Relaxed structures from a DFT study of interstitial H next to interstitial N in AlN (P63mc)

They can include metastable forms, forms that only their symmetry keeps from distorting, and reference structures, such as a clean host or a free molecule. Many lattices were held, and may come from another functional. Learned potentials proposed many of the starting structures, and made any amorphous part.

A supercell with the defect (80 Al, 1 H and 81 N atoms, charge -1, net moment 1 μB), relaxed in HSE06:
162
Lattice="-12.4285 0 0 6.2142 -5.3817 9.9579 -1.5536 13.4542 0" pbc="T T T"
Al -12.399 1.81 0.017
Al -10.873 4.487 0.009
Al -12.426 7.189 0.012
Al -9.32 7.174 -0.001
Al -10.877 9.879 0.005
Al -7.766 9.867 0.003
Al -4.659 9.868 0.003
Al -3.11 12.523 0.006
Al -9.335 12.553 0.008
Al -6.218 12.553 0.006
H 0.015 -0.018 1.085
N -11.547 -0.5 1.287
N -7.718 -0.925 1.903
N -4.656 -0.896 1.898
N -1.611 -0.9 1.932
N -9.34 1.755 1.891
N -6.229 1.778 1.901
N -3.125 1.806 1.902
N -0.032 1.856 1.942
N -10.877 4.487 1.906
N -7.771 4.461 1.895
N -4.663 4.485 1.89
N -1.564 4.511 1.902
N -9.309 7.148 1.896
N -6.21 7.166 1.896
N -3.107 7.191 1.896
N 0.007 7.194 1.91
N -10.823 9.829 1.9
N -7.751 9.856 1.907
N -4.656 9.866 1.905
N -1.524 9.898 1.889
Al -10.875 0.817 2.546
Al -7.787 0.872 2.499
Al -4.666 0.896 2.487
Al -1.577 0.912 2.513
Al -9.336 3.555 2.477
Al -6.212 3.573 2.473
Al -3.107 3.596 2.483
Al -0.015 3.611 2.509
Al -10.875 6.276 2.487
Al -7.758 6.253 2.476
Al -4.652 6.278 2.477
Al -1.554 6.297 2.484
Al -9.29 8.925 2.485
Al -6.198 8.959 2.487
Al -3.081 8.994 2.478
Al 0.017 8.998 2.504
Al -7.724 11.657 2.495
Al -4.667 11.664 2.506
Al -1.478 11.7 2.544
Al -10.644 11.523 2.667
N -10.59 -1.063 2.95
N -6.179 -1.788 4.39
N -3.124 -1.788 4.399
N -7.771 0.889 4.405
N -4.663 0.899 4.394
N -1.569 0.909 4.416
N -9.321 3.588 4.376
N -6.205 3.577 4.372
N -3.109 3.594 4.389
N -0.018 3.62 4.41
N -7.757 6.263 4.381
N -4.658 6.274 4.382
N -1.556 6.288 4.387
N 1.549 6.274 4.384
N -9.3 8.933 4.376
N -6.205 8.966 4.391
N -3.098 8.959 4.375
N 0.012 8.974 4.408
N -0.093 -1.827 4.486
N 1.53 0.995 4.488
N -9.145 -1.899 4.591
Al 1.572 -0.909 4.857
Al -7.765 4.46 4.944
Al -4.649 -0.893 4.992
Al -1.577 -0.892 5.009
Al -9.328 1.803 5.004
Al -6.217 1.791 4.978
Al -3.115 1.801 4.987
Al -0.019 1.824 5.007
Al -4.663 4.479 4.965
Al -1.563 4.5 4.984
Al 1.553 4.479 4.976
Al -9.32 7.156 4.954
Al -6.209 7.17 4.96
Al -3.106 7.18 4.965
Al -0.002 7.175 4.978
Al -7.773 9.871 4.956
Al -4.638 9.876 4.952
Al -1.56 9.863 5.005
Al -7.7 -0.89 5.056
Al 1.589 9.798 5.057
N -6.235 -3.572 6.842
N -3.076 -3.571 6.836
N 1.565 -0.906 6.848
N -7.766 4.449 6.828
N -9.341 7.175 6.838
N 0.006 -3.609 6.904
N 3.115 -3.631 6.941
N -7.734 -0.877 6.938
N -4.655 -0.896 6.893
N -1.564 -0.883 6.911
N -6.207 1.795 6.881
N -3.115 1.8 6.89
N -0.017 1.807 6.91
N 3.121 1.797 6.904
N -4.661 4.481 6.866
N -1.561 4.489 6.886
N 1.557 4.481 6.879
N -6.218 7.175 6.87
N -3.107 7.176 6.867
N -0.005 7.166 6.88
Al 0.014 -1.791 7.435
Al 3.113 -1.798 7.437
Al 1.553 0.883 7.433
Al -7.807 6.243 7.366
Al -4.648 6.271 7.434
Al -6.207 9.022 7.364
Al -6.203 -1.795 7.492
Al -3.1 -1.793 7.478
Al -7.759 0.91 7.495
Al -4.662 0.897 7.478
Al -1.559 0.903 7.482
Al -6.214 3.588 7.461
Al -3.109 3.59 7.472
Al -0.001 3.594 7.475
Al 3.11 3.585 7.472
Al -1.558 6.28 7.471
Al 1.551 6.276 7.464
Al -3.107 8.968 7.469
Al -0.001 8.954 7.495
Al 3.127 8.951 7.488
N -4.648 -4.388 9.203
N -7.843 6.219 9.206
N -4.675 6.286 9.343
N -1.56 -4.494 9.37
N 1.553 -4.492 9.388
N 4.685 -4.499 9.386
N -6.21 -1.782 9.382
N -3.105 -1.791 9.378
N 0.004 -1.8 9.358
N 3.115 -1.798 9.36
N -4.662 0.902 9.377
N -1.555 0.898 9.381
N 1.556 0.893 9.356
N 4.667 0.911 9.389
N -6.209 3.596 9.363
N -3.109 3.593 9.372
N 0 3.592 9.377
N 3.106 3.588 9.373
N -1.564 6.278 9.37
N 1.538 6.274 9.362
Al -6.283 7.216 9.604
Al -3.124 -3.598 9.944
Al -1.548 -0.905 9.949
Al 1.559 -0.904 9.939
Al 0.007 1.79 9.947
Al 4.663 4.502 9.942
Al -0.006 -3.593 9.955
Al 3.12 -3.593 9.955
Al 4.66 -0.892 9.957
Al 3.103 1.796 9.952
